Relaxed point defects in CdSnGeO5 (C2/c)

Each is one defect in a periodic cell, named by the atoms that it adds and removes. Nearby atoms may have rearranged, and its site needn't be the most stable one. Unless it was free, the lattice is the bulk crystal's, which may come from another functional.

Cd in place of one Ge atom (Cd11Ge9O50Sn10, charge -1, atomic moments summing to 0.9 μB), relaxed in r2SCAN:
80
Lattice="6.3721 4.4684 -6.7247 7.2353 4.4684 6.6844 10.2055 -4.4684 -0.0302" pbc="T T T"
O 13.594 1.859 -6.024
Cd 15.884 1.503 -5.275
Ge 12.435 2.786 -5.045
O 9.059 3.674 -5.038
Cd 8.935 1.489 -4.847
O 11.185 1.706 -4.443
O 18.165 1.939 -4.086
O 6.367 4.17 -3.989
O 13.178 3.54 -3.65
Sn 11.684 -0.015 -3.442
Sn 15.043 4.392 -3.39
Sn 8.333 4.473 -3.382
O 13.625 0.514 -2.906
O 6.838 0.453 -2.818
O 10.277 4.779 -2.738
O 12.102 -1.89 -2.634
O 8.672 2.567 -2.605
O 15.602 2.624 -2.471
O 10.938 0.782 -1.799
Cd 17.78 2.992 -1.828
Ge 10.972 -2.878 -1.698
Cd 14.265 -1.449 -1.697
O 17.781 0.767 -1.734
Ge 7.545 1.589 -1.66
Ge 14.337 1.636 -1.738
O 14.363 5.243 -1.669
Ge 10.946 6.055 -1.711
O 4.232 0.858 -1.564
Cd 10.957 2.947 -1.441
O 19.946 2.639 -1.002
O 9.729 -1.905 -0.889
O 6.406 2.614 -0.786
O 13.255 2.619 -0.74
O 18.42 4.903 -0.658
O 15.04 0.442 -0.616
O 1.474 0.535 -0.45
O 8.294 0.464 -0.524
O 11.679 5.063 -0.452
Sn 10.267 -0.058 -0.085
Sn 16.99 0.051 -0.056
Sn 20.374 4.459 -0.109
Sn 3.419 -0.016 0.024
Sn 13.622 4.545 0.024
O 12.168 -0.859 0.174
O 8.825 4.261 0.289
O 22.331 3.964 0.388
O 5.406 -0.443 0.601
O 10.932 1.696 0.617
O 15.552 4.101 0.57
O 17.396 1.935 0.705
O 14.054 6.352 0.917
O 3.904 1.778 0.975
Ge 12.878 -1.613 1.588
O 9.513 -0.818 1.64
Cd 6.064 1.524 1.606
Cd 12.908 1.589 1.59
Ge 16.259 2.893 1.636
O 19.676 3.656 1.573
Cd 9.524 2.787 1.688
O 6.125 3.753 1.666
O 12.767 3.781 1.669
Cd 9.448 5.974 1.694
Ge 12.861 7.405 1.658
O 15.075 1.887 2.47
O 13.54 -0.326 2.602
O 7.999 1.654 2.579
O 11.742 6.484 2.66
O 16.959 3.911 2.886
O 10.077 4.289 3.057
Sn 15.492 0.015 3.279
Sn 12.091 4.553 3.376
O 10.618 0.565 3.747
O 17.451 0.438 3.867
O 5.655 2.579 4.038
O 12.529 2.666 4.172
Cd 8.061 2.929 4.681
O 14.72 0.779 4.931
Ge 11.341 1.621 4.961
Cd 14.764 2.97 4.985
O 10.18 2.66 5.796

Cd in place of one Sn atom (Cd11Ge10O50Sn9, charge -2), loosely relaxed in r2SCAN:
80
Lattice="6.3721 4.4684 -6.7247 7.2353 4.4684 6.6844 10.2055 -4.4684 -0.0302" pbc="T T T"
O 13.566 1.844 -5.97
Cd 15.93 1.476 -5.337
Ge 12.399 2.843 -5.081
O 9.043 3.664 -5.046
Cd 8.921 1.472 -4.815
O 11.2 1.778 -4.378
O 18.109 1.864 -4.253
O 6.345 4.049 -3.968
O 13.087 3.996 -3.934
Sn 11.701 0.027 -3.381
Sn 15.082 4.44 -3.404
Sn 8.29 4.469 -3.378
O 6.841 0.585 -2.983
O 13.696 0.471 -2.851
O 10.235 4.889 -2.785
O 12.095 -1.873 -2.564
O 8.676 2.603 -2.538
O 15.584 2.691 -2.404
Cd 17.864 2.998 -1.972
O 11.03 0.904 -1.785
Ge 10.899 -2.891 -1.736
O 4.163 0.841 -1.667
O 17.743 0.806 -1.739
Ge 7.441 1.637 -1.704
Ge 14.385 1.625 -1.704
O 14.351 5.242 -1.726
Ge 10.975 6.067 -1.696
Cd 10.858 2.992 -1.452
Cd 7.492 -1.481 -1.436
Cd 14.137 -1.436 -1.4
O 19.968 2.579 -0.889
O 6.286 2.724 -0.91
O 9.677 -2.052 -0.828
O 13.218 2.625 -0.815
O 18.441 4.874 -0.668
O 1.45 0.444 -0.555
O 15.064 0.559 -0.469
O 11.686 4.978 -0.499
O 7.938 0.547 -0.422
Sn 20.379 4.441 -0.087
Sn 3.398 -0.055 -0.031
Cd 10.206 -0.001 -0.029
Sn 17.015 0.055 -0.031
Sn 13.641 4.496 -0.013
O 5.35 -0.561 0.406
O 12.474 -0.542 0.364
O 22.335 3.959 0.399
O 8.755 4.024 0.523
O 15.579 4.063 0.569
O 17.462 1.87 0.834
O 10.735 2.051 0.767
O 14.052 6.357 0.792
O 3.922 1.744 0.876
Cd 6.28 1.436 1.332
Cd 12.916 1.482 1.38
Ge 12.974 -1.637 1.641
O 6.042 3.626 1.636
O 19.667 3.695 1.626
Ge 12.84 7.339 1.628
O 9.38 -0.905 1.725
Ge 9.512 2.891 1.673
Ge 16.253 2.854 1.669
O 12.889 3.687 1.662
Cd 9.416 5.981 1.763
O 15.044 1.775 2.376
O 11.66 6.31 2.434
O 8.318 1.874 2.505
O 13.572 -0.591 2.927
O 16.957 3.904 2.901
O 10.145 4.016 2.897
Sn 15.519 -0.026 3.296
Sn 12.128 4.494 3.326
O 17.502 0.455 3.723
O 10.689 0.564 3.724
O 5.782 2.63 4.226
O 12.601 2.692 4.247
Cd 8.027 2.956 4.886
O 14.757 0.782 4.962
Ge 11.392 1.614 4.956
O 10.184 2.599 5.789

Ge in place of one O atom (Cd10Ge11O49Sn10, charge +2), loosely relaxed in r2SCAN:
80
Lattice="6.3721 4.4684 -6.7247 7.2353 4.4684 6.6844 10.2055 -4.4684 -0.0302" pbc="T T T"
O 13.691 1.838 -5.94
Cd 15.94 1.429 -5.518
Ge 12.419 2.827 -5.188
O 9.116 3.755 -5.022
Cd 9.052 1.529 -4.911
O 11.3 1.859 -4.246
O 13.082 4.072 -4.11
O 6.428 4.225 -4.115
Sn 11.716 0.021 -3.404
Sn 8.322 4.414 -3.315
O 6.879 0.358 -2.758
O 13.678 0.386 -2.813
O 12.05 -1.9 -2.667
O 10.214 4.876 -2.737
O 8.662 2.525 -2.613
O 15.449 2.733 -2.64
O 4.02 0.742 -1.791
O 10.897 0.819 -1.779
O 17.644 0.799 -1.771
Ge 10.921 -2.883 -1.743
Ge 14.398 1.601 -1.75
O 14.267 5.306 -1.703
Cd 14.264 -1.532 -1.627
Ge 7.575 1.523 -1.634
Cd 10.919 2.981 -1.566
Ge 10.956 6.034 -1.621
O 6.352 2.544 -0.854
O 13.193 2.599 -0.904
Cd 17.712 2.913 -0.904
O 9.739 -1.872 -0.845
O 19.991 2.539 -0.752
O 15.113 0.586 -0.491
O 11.698 4.933 -0.455
O 18.45 5.019 -0.539
O 8.307 0.471 -0.397
O 1.4 0.573 -0.419
Sn 3.392 -0.03 -0.067
Sn 10.298 -0.009 -0.081
Sn 20.448 4.435 -0.065
Sn 6.821 4.39 -0.016
Sn 13.672 4.436 -0.014
O 12.25 -0.594 0.22
O 5.356 -0.621 0.281
O 8.782 3.837 0.289
O 22.419 3.835 0.301
O 15.65 3.794 0.351
O 3.939 1.849 0.644
O 10.728 1.816 0.773
O 14.158 6.277 0.879
O 17.49 1.738 0.972
Cd 13.052 1.432 1.334
Cd 6.071 1.482 1.449
Ge 12.803 -1.806 1.479
Ge 9.506 2.84 1.559
O 19.673 3.702 1.601
Ge 12.953 7.342 1.633
Ge 16.249 2.818 1.715
O 6.049 3.648 1.653
O 12.994 3.626 1.662
O 9.852 -0.83 1.84
Cd 9.55 5.988 1.782
O 8.268 1.878 2.383
O 13.479 -0.474 2.592
O 15.077 1.835 2.562
O 10.216 4.037 2.643
O 11.832 6.384 2.586
O 16.964 4.034 2.767
Ge 11.16 -1.065 3.306
Sn 15.451 -0.076 3.279
Sn 8.519 0.104 3.303
Sn 12.169 4.438 3.293
O 10.53 0.726 3.721
O 17.419 0.389 3.884
O 5.677 2.562 4.153
O 12.531 2.603 4.157
O 14.718 0.718 4.956
Ge 11.343 1.671 5.029
Cd 14.712 2.905 4.995
Cd 7.827 3.011 5.15
O 10.094 2.604 5.851

Ge in place of one O atom (Cd10Ge11O49Sn10, charge +4), loosely relaxed in r2SCAN:
80
Lattice="6.3721 4.4684 -6.7247 7.2353 4.4684 6.6844 10.2055 -4.4684 -0.0302" pbc="T T T"
O 13.596 1.821 -5.966
Cd 15.801 1.396 -5.508
Ge 12.414 2.816 -5.098
O 9.044 3.717 -5.041
O 11.234 1.841 -4.226
O 6.381 4.178 -4.116
O 13.187 3.867 -3.891
Sn 11.65 -0.019 -3.422
Sn 15.09 4.376 -3.37
Sn 8.294 4.346 -3.316
O 13.635 0.487 -2.96
O 10.207 4.911 -2.855
O 6.828 0.355 -2.673
O 12.103 -1.883 -2.613
O 8.715 2.552 -2.468
O 15.485 2.578 -2.374
Cd 14.456 -1.515 -2.219
O 17.619 0.779 -1.783
Ge 10.983 -2.89 -1.714
O 4.06 0.823 -1.709
O 11.093 0.771 -1.671
Ge 14.199 1.57 -1.699
Cd 10.963 2.971 -1.731
O 14.392 5.241 -1.733
Ge 10.886 6.065 -1.688
Cd 7.456 -1.511 -1.56
Ge 7.55 1.541 -1.597
Cd 17.497 2.944 -1.203
O 6.304 2.619 -0.927
O 19.872 2.585 -0.921
O 9.779 -1.882 -0.849
O 13.111 2.567 -0.753
O 11.657 4.953 -0.554
O 14.773 0.253 -0.479
O 18.37 4.967 -0.469
O 1.419 0.495 -0.444
O 8.295 0.485 -0.378
Sn 10.247 0.002 -0.07
Sn 6.826 4.378 -0.05
Sn 13.626 4.473 -0.064
Sn 3.412 0.051 0.004
Sn 20.338 4.397 -0.048
O 22.327 3.85 0.268
O 15.603 3.907 0.397
O 5.367 -0.495 0.48
O 8.701 3.895 0.51
O 12.157 -0.681 0.689
O 14.135 6.348 0.704
O 17.345 1.756 0.817
Ge 14.061 -0.885 0.894
O 10.686 1.78 0.893
O 3.903 1.833 0.958
Cd 16.381 5.964 1.416
O 15.904 -0.768 1.525
Ge 12.949 7.347 1.529
O 19.64 3.596 1.619
Ge 9.463 2.799 1.677
Ge 16.222 2.864 1.692
O 12.957 3.84 1.681
Cd 9.46 5.899 1.689
O 9.804 -0.923 1.769
Cd 12.794 1.73 1.836
Cd 5.975 1.389 1.97
Ge 11.688 -1.241 2.5
O 8.286 1.764 2.501
O 11.83 6.387 2.514
O 13.581 -0.323 2.58
O 15.082 1.871 2.573
O 10.188 4.01 2.747
O 16.942 4.033 2.787
Sn 15.529 0.05 3.427
Sn 12.13 4.484 3.36
O 10.783 0.338 3.778
O 17.487 0.4 3.843
O 12.493 2.55 4.062
O 5.665 2.576 4.078
O 14.627 0.778 5.006
Ge 11.369 1.571 4.996
Cd 7.966 2.952 5.097
O 10.208 2.605 5.836

Ge in place of one O atom (Cd10Ge11O49Sn10, charge -2), loosely relaxed in r2SCAN:
80
Lattice="6.3721 4.4684 -6.7247 7.2353 4.4684 6.6844 10.2055 -4.4684 -0.0302" pbc="T T T"
O 13.578 1.922 -6.112
Ge 12.485 2.804 -5.013
O 8.935 3.68 -5.045
Cd 15.688 1.503 -4.829
O 11.122 1.865 -4.385
O 18.055 1.845 -4.08
O 13.176 4.095 -4.015
O 6.323 3.968 -3.772
Sn 11.685 0.083 -3.467
O 13.461 1.259 -3.476
Sn 8.314 4.436 -3.323
O 6.865 0.434 -2.869
O 12.096 -1.859 -2.724
O 10.283 4.833 -2.71
O 15.559 2.724 -2.583
O 8.742 2.554 -2.544
Ge 14.146 1.82 -1.896
Cd 17.787 2.96 -1.878
Cd 14.331 -1.604 -1.847
Ge 10.998 -2.838 -1.721
O 4.173 0.698 -1.671
O 11.11 0.746 -1.679
O 17.845 0.771 -1.67
Ge 7.579 1.541 -1.692
O 14.453 5.365 -1.693
Ge 10.942 6.075 -1.632
Cd 10.798 2.938 -1.534
O 12.986 3.071 -1.3
O 9.716 -1.854 -1.033
O 19.923 2.626 -0.9
O 6.492 2.485 -0.703
O 8.313 0.408 -0.559
O 1.526 0.488 -0.554
O 18.423 4.866 -0.619
O 11.634 5.224 -0.255
Ge 14.457 0.312 -0.22
Sn 10.229 -0.103 -0.062
Sn 13.583 4.548 -0.062
Sn 20.407 4.465 -0.077
Sn 3.449 -0.035 0.049
Sn 16.987 0.031 -0.01
O 11.946 -1.079 0.31
O 5.373 -0.556 0.493
O 15.508 3.921 0.465
O 8.813 3.984 0.451
O 22.378 4.058 0.54
O 10.688 1.814 0.741
O 17.545 1.863 0.922
O 14.059 6.342 0.853
O 3.882 1.686 1.07
Cd 6.17 1.445 1.465
Cd 16.265 5.953 1.5
O 9.453 -0.798 1.641
Cd 13.014 1.494 1.647
Ge 9.528 2.855 1.608
O 12.864 3.674 1.607
O 19.743 3.694 1.616
Cd 9.518 5.963 1.633
Ge 12.85 -1.698 1.669
Ge 16.293 2.863 1.659
Ge 12.879 7.354 1.685
O 6.193 3.596 1.773
O 8.341 1.893 2.472
O 11.719 6.356 2.595
O 15.206 1.899 2.671
O 16.971 4.09 2.739
O 13.528 -0.54 2.835
O 10.217 3.972 2.795
Sn 15.558 -0.063 3.325
Sn 8.729 0.066 3.314
Sn 12.161 4.435 3.315
O 10.701 0.569 3.726
O 17.517 0.43 3.863
O 12.592 2.572 4.126
O 5.759 2.586 4.25
Cd 8.041 3.037 4.943
O 14.758 0.7 4.961
Ge 11.394 1.59 4.985
Cd 14.77 2.904 5.008
O 10.243 2.571 5.902

Ge in place of one O atom (Cd10Ge11O49Sn10, charge +3, atomic moments summing to 0.7 μB), loosely relaxed in r2SCAN:
80
Lattice="6.3721 4.4684 -6.7247 7.2353 4.4684 6.6844 10.2055 -4.4684 -0.0302" pbc="T T T"
O 13.667 1.844 -5.976
Cd 15.915 1.38 -5.68
Ge 12.419 2.834 -5.191
Cd 9.072 1.517 -4.968
O 9.07 3.753 -5.017
O 11.288 1.863 -4.267
O 13.06 4.055 -4.068
O 6.431 4.268 -4.125
Ge 17.25 3.136 -3.501
Sn 11.719 0.038 -3.409
Sn 8.313 4.35 -3.275
O 13.693 0.429 -2.867
O 10.192 4.886 -2.754
O 12.102 -1.87 -2.661
O 6.842 0.316 -2.709
O 8.652 2.479 -2.613
O 15.487 2.736 -2.622
Ge 10.972 -2.859 -1.754
Cd 14.344 -1.542 -1.785
O 3.992 0.73 -1.767
O 10.935 0.835 -1.762
O 17.63 0.853 -1.788
Ge 14.398 1.584 -1.741
O 14.29 5.324 -1.687
Ge 7.553 1.502 -1.62
Cd 10.967 2.989 -1.604
Ge 10.958 6.034 -1.637
O 9.767 -1.836 -0.895
O 6.337 2.567 -0.889
O 13.229 2.614 -0.907
Cd 17.736 2.93 -0.883
O 19.991 2.534 -0.764
O 18.461 4.991 -0.563
O 15.106 0.541 -0.514
O 11.701 4.921 -0.482
O 8.289 0.491 -0.364
O 1.391 0.615 -0.379
Sn 10.269 0.02 -0.082
Sn 20.446 4.429 -0.074
Sn 3.377 -0.034 -0.044
Sn 6.816 4.4 -0.022
Sn 13.677 4.445 -0.012
O 5.35 -0.581 0.307
O 12.223 -0.516 0.297
O 8.778 3.85 0.251
O 22.412 3.789 0.3
O 15.663 3.822 0.368
O 3.91 1.825 0.733
O 10.72 1.812 0.817
O 14.157 6.293 0.877
O 17.481 1.743 0.972
Ge 12.919 -1.631 1.509
Cd 6.072 1.479 1.458
Cd 13.001 1.493 1.478
Ge 9.491 2.87 1.537
O 19.669 3.704 1.594
Ge 16.258 2.834 1.727
O 6.086 3.642 1.653
O 12.995 3.673 1.672
Ge 12.966 7.35 1.658
O 9.714 -0.881 1.789
Cd 9.551 6.003 1.75
O 8.276 1.899 2.385
O 15.104 1.849 2.594
O 10.209 4.074 2.611
O 13.581 -0.433 2.656
O 11.865 6.418 2.66
O 16.974 4.044 2.785
Sn 15.536 -0.065 3.295
Sn 8.484 0.139 3.306
Sn 12.14 4.431 3.312
O 10.538 0.498 3.787
O 17.489 0.386 3.89
O 12.471 2.534 4.065
O 5.702 2.553 4.156
O 14.793 0.711 4.979
Ge 11.321 1.607 4.995
Cd 14.709 2.877 4.951
Cd 7.804 3.024 5.232
O 10.112 2.58 5.84

Ge in place of one O atom (Cd10Ge11O49Sn10, charge -1, atomic moments summing to 0.7 μB), loosely relaxed in r2SCAN:
80
Lattice="6.3721 4.4684 -6.7247 7.2353 4.4684 6.6844 10.2055 -4.4684 -0.0302" pbc="T T T"
O 13.578 1.912 -6.106
O 8.941 3.693 -5.05
Ge 12.466 2.801 -5.033
Cd 15.634 1.486 -4.828
O 11.11 1.864 -4.39
O 18.052 1.866 -4.06
O 13.185 4.075 -4.031
O 6.299 3.976 -3.816
Sn 11.669 0.073 -3.484
O 13.444 1.222 -3.489
Sn 8.281 4.434 -3.336
O 6.876 0.394 -2.828
O 12.136 -1.839 -2.713
O 10.229 4.843 -2.684
O 15.507 2.693 -2.556
O 8.716 2.563 -2.542
Cd 14.453 -1.567 -1.954
Ge 14.061 1.815 -1.901
Cd 17.71 2.943 -1.797
Ge 11.031 -2.838 -1.745
O 4.184 0.727 -1.674
O 11.114 0.748 -1.688
O 17.693 0.733 -1.692
Ge 7.595 1.518 -1.675
O 14.441 5.36 -1.71
Cd 7.559 -1.561 -1.628
Ge 10.931 6.092 -1.643
Cd 10.759 2.939 -1.543
O 12.932 3.09 -1.317
O 9.784 -1.854 -0.991
O 19.886 2.636 -0.945
O 6.491 2.468 -0.695
O 18.406 4.886 -0.59
O 8.351 0.416 -0.53
O 1.538 0.515 -0.544
Ge 14.384 0.287 -0.192
O 11.636 5.284 -0.247
Sn 13.572 4.546 -0.076
Sn 20.388 4.457 -0.089
Sn 10.276 -0.096 -0.045
Sn 3.453 -0.01 0.042
Sn 6.864 4.409 0.046
O 12.124 -0.845 0.374
O 15.504 3.901 0.426
O 8.865 3.953 0.427
O 5.374 -0.554 0.473
O 22.36 4.029 0.493
O 10.733 1.806 0.775
O 14.08 6.338 0.832
O 17.495 1.822 0.864
O 3.892 1.704 1.082
Cd 6.155 1.436 1.52
Cd 16.28 5.957 1.456
Ge 9.56 2.836 1.624
Ge 16.274 2.854 1.635
O 12.871 3.69 1.607
O 19.715 3.669 1.594
Cd 9.54 5.956 1.619
Ge 12.881 7.345 1.638
Ge 12.871 -1.697 1.725
O 9.514 -0.822 1.655
Cd 12.966 1.512 1.826
O 6.177 3.613 1.75
O 8.349 1.88 2.459
O 11.743 6.358 2.59
O 15.205 1.894 2.663
O 16.967 4.07 2.714
O 13.569 -0.509 2.84
O 10.218 3.991 2.791
Sn 8.734 0.045 3.31
Sn 15.576 -0.045 3.337
Sn 12.169 4.439 3.324
O 10.701 0.535 3.749
O 17.54 0.429 3.847
O 12.578 2.549 4.098
O 5.75 2.575 4.2
O 14.773 0.718 4.971
Ge 11.382 1.588 4.989
Cd 8.042 3.032 4.965
O 10.238 2.594 5.884

Ge in place of one Cd atom (Cd9Ge11O50Sn10, charge +2), loosely relaxed in r2SCAN:
80
Lattice="6.3721 4.4684 -6.7247 7.2353 4.4684 6.6844 10.2055 -4.4684 -0.0302" pbc="T T T"
O 13.557 1.962 -6.011
O 15.25 0.033 -5.82
Cd 8.968 1.582 -5.089
O 8.878 3.727 -5.114
Ge 12.358 2.888 -4.951
Ge 5.633 2.981 -4.863
O 11.165 1.722 -4.422
O 17.925 1.83 -4.244
O 13.148 3.661 -3.61
O 6.438 3.593 -3.455
Sn 11.715 -0.011 -3.408
Sn 8.313 4.481 -3.367
Sn 15.037 4.404 -3.344
O 10.271 5.181 -3.152
O 6.817 0.615 -3.024
O 13.632 0.639 -3.035
O 8.887 2.622 -2.52
O 12.202 -1.755 -2.397
O 15.604 2.686 -2.412
Cd 17.79 2.909 -1.872
Ge 11.028 6.083 -1.854
Ge 7.618 1.612 -1.788
Ge 14.357 1.615 -1.758
Cd 14.418 -1.505 -1.689
O 11.078 0.769 -1.688
O 14.429 5.241 -1.654
O 4.257 0.793 -1.64
O 18.009 0.758 -1.634
Cd 10.956 2.929 -1.531
O 18.434 4.819 -0.879
O 8.336 0.272 -0.807
O 15.115 0.361 -0.754
O 20.18 2.579 -0.816
O 1.477 0.349 -0.704
O 6.58 2.522 -0.684
O 13.294 2.543 -0.678
O 11.651 4.846 -0.749
O 9.895 -2.046 -0.621
Sn 20.286 4.498 -0.167
Sn 17.027 0.026 -0.058
Sn 3.402 0.011 -0.008
Sn 10.229 0.051 -0.049
Sn 13.569 4.508 -0.012
O 17.323 1.969 0.616
O 13.767 6.526 0.613
O 5.343 -0.361 0.688
O 12.065 -0.352 0.728
O 3.683 1.942 0.702
O 10.484 1.916 0.714
O 8.72 4.089 0.733
O 15.475 4.182 0.75
Ge 9.02 -2.639 0.882
Cd 9.512 6.027 1.336
Cd 6.003 1.607 1.462
O 19.641 3.73 1.537
O 9.317 -1.028 1.59
Cd 12.815 1.574 1.607
O 5.942 3.757 1.611
O 12.652 3.766 1.587
Ge 12.804 -1.62 1.743
Ge 16.256 2.878 1.672
Ge 9.376 2.819 1.778
O 8.16 1.628 2.308
O 11.556 6.395 2.418
O 14.995 1.868 2.456
O 13.566 -0.625 3.003
O 17.013 3.745 3.015
O 10.117 3.713 3.099
Sn 15.517 0.01 3.307
Sn 12.042 4.516 3.304
O 10.586 0.636 3.571
O 17.443 0.706 3.592
O 12.584 2.629 4.083
O 5.895 2.706 4.236
Cd 14.812 3.031 4.549
Ge 11.331 1.629 4.835
Ge 18.263 1.555 4.861
O 14.981 0.844 5.086
Cd 8.007 2.919 5.144
O 10.33 2.549 5.961

Ge in place of one Cd atom (Cd9Ge11O50Sn10, charge +1, atomic moments summing to 0.8 μB), loosely relaxed in r2SCAN:
80
Lattice="6.3721 4.4684 -6.7247 7.2353 4.4684 6.6844 10.2055 -4.4684 -0.0302" pbc="T T T"
O 13.642 1.926 -5.923
Ge 15.584 1.786 -5.554
O 8.905 3.734 -5.114
Ge 12.415 2.865 -4.96
Ge 5.589 2.929 -4.94
O 11.175 1.751 -4.385
O 17.901 1.837 -4.306
O 13.138 3.727 -3.623
O 6.38 3.617 -3.543
Sn 11.693 -0.011 -3.396
Sn 15.057 4.44 -3.359
Sn 8.26 4.483 -3.395
O 10.213 5.192 -3.129
O 6.813 0.617 -3.048
O 13.623 0.619 -3.022
O 8.851 2.652 -2.522
O 15.614 2.683 -2.455
O 12.178 -1.76 -2.384
Ge 10.992 -2.893 -1.756
Ge 7.595 1.618 -1.81
Ge 14.372 1.618 -1.779
Cd 17.812 2.949 -1.817
Ge 10.991 6.09 -1.839
Cd 14.411 -1.501 -1.731
O 11.046 0.779 -1.688
O 17.929 0.778 -1.674
O 14.449 5.248 -1.657
O 4.272 0.794 -1.648
Cd 10.951 2.94 -1.579
O 8.314 0.3 -0.827
O 15.1 0.365 -0.75
O 20.14 2.584 -0.808
O 11.657 4.847 -0.762
O 18.496 4.848 -0.805
O 1.499 0.337 -0.703
O 6.551 2.53 -0.707
O 13.294 2.546 -0.716
O 9.902 -2.039 -0.546
Sn 17.012 0.023 -0.066
Sn 20.389 4.504 -0.102
Sn 3.426 0.013 -0.012
Sn 10.2 0.049 -0.047
Sn 13.582 4.488 -0.028
O 17.325 1.952 0.635
O 13.842 6.449 0.646
O 5.369 -0.382 0.678
O 12.077 -0.343 0.697
O 3.705 1.941 0.699
O 10.479 1.931 0.697
O 8.719 4.103 0.698
O 15.502 4.155 0.713
O 22.392 4.27 0.672
Cd 9.473 6.036 1.377
Cd 6.023 1.584 1.48
Cd 16.23 6.053 1.527
O 9.274 -0.84 1.571
Cd 12.811 1.558 1.605
O 5.955 3.746 1.616
O 12.672 3.738 1.576
O 19.594 3.723 1.558
Ge 12.806 -1.614 1.711
Ge 16.248 2.87 1.68
Ge 9.383 2.846 1.756
O 8.157 1.718 2.374
O 14.987 1.854 2.434
O 11.542 6.335 2.397
O 13.554 -0.633 2.984
O 16.986 3.739 3.031
O 10.132 3.737 3.071
Sn 15.508 0.008 3.306
Sn 12.056 4.501 3.293
O 10.632 0.617 3.63
O 17.431 0.698 3.648
O 12.605 2.642 4.1
O 5.866 2.697 4.236
Cd 14.834 3.017 4.623
Ge 11.387 1.62 4.878
O 14.909 0.852 5.031
Cd 7.989 2.929 5.132
O 10.349 2.55 5.965

Sn in place of one O atom (Cd10Ge10O49Sn11, charge +2), loosely relaxed in r2SCAN:
80
Lattice="6.3721 4.4684 -6.7247 7.2353 4.4684 6.6844 10.2055 -4.4684 -0.0302" pbc="T T T"
O 13.556 1.925 -5.987
Ge 12.418 2.923 -5.078
O 8.898 3.729 -5.066
Cd 15.528 1.465 -4.67
O 11.198 1.961 -4.231
O 17.879 1.792 -4.011
O 13.183 4.006 -3.916
O 6.27 3.79 -3.774
Sn 11.619 0.105 -3.433
Sn 8.236 4.383 -3.302
O 13.622 0.77 -2.98
O 11.984 -1.908 -2.854
Cd 14.239 -1.356 -2.87
O 6.861 0.557 -2.794
O 10.177 4.908 -2.819
O 15.536 2.652 -2.543
O 8.734 2.662 -2.319
Cd 11.013 2.976 -1.8
O 14.379 5.304 -1.761
O 17.602 0.721 -1.663
O 10.993 0.758 -1.679
Ge 10.914 6.089 -1.732
Cd 7.59 -1.497 -1.617
O 4.204 0.935 -1.638
Ge 7.587 1.569 -1.558
Ge 14.415 1.615 -1.484
Cd 17.575 2.958 -1.522
O 9.806 -1.849 -1.004
O 13.079 2.754 -1.022
O 19.951 2.626 -0.886
O 1.492 0.452 -0.679
O 18.422 4.884 -0.565
O 8.291 0.383 -0.467
O 11.681 5.106 -0.504
O 6.554 2.54 -0.449
Sn 14.49 -1.146 -0.285
Sn 13.594 4.465 -0.09
Sn 20.42 4.488 -0.067
Sn 10.247 -0.074 -0.034
Sn 3.383 0.019 -0.009
Sn 7.132 4.451 0.142
O 15.56 3.857 0.304
O 12.236 -0.635 0.494
O 22.411 4.079 0.486
O 5.321 -0.353 0.554
O 8.996 4.065 0.666
O 14.164 6.313 0.679
O 10.727 1.786 0.84
O 17.485 1.865 0.875
O 3.727 1.845 1.138
O 15.817 -0.565 1.355
Cd 16.341 5.991 1.394
Ge 12.992 7.312 1.485
Ge 16.221 2.894 1.624
Cd 9.564 6.038 1.583
O 9.588 -0.85 1.679
O 12.919 3.716 1.673
O 19.81 3.764 1.672
Ge 9.639 2.806 1.769
Ge 12.622 -1.627 1.922
Cd 6.091 1.485 1.862
Cd 12.749 1.564 1.938
O 11.769 6.208 2.245
O 8.289 1.893 2.455
O 15.092 1.922 2.568
O 16.931 4.15 2.642
O 13.431 -0.403 2.907
O 10.266 3.843 3.044
Sn 8.763 0.003 3.316
Sn 15.443 0.035 3.317
Sn 12.198 4.474 3.397
O 17.436 0.363 3.716
O 10.707 0.658 3.71
O 5.632 2.566 3.931
O 12.656 2.628 4.245
Ge 18.158 1.561 4.84
Cd 8.105 2.969 4.869
O 14.798 0.781 5.009
Ge 11.421 1.609 5.007
O 10.284 2.585 5.944
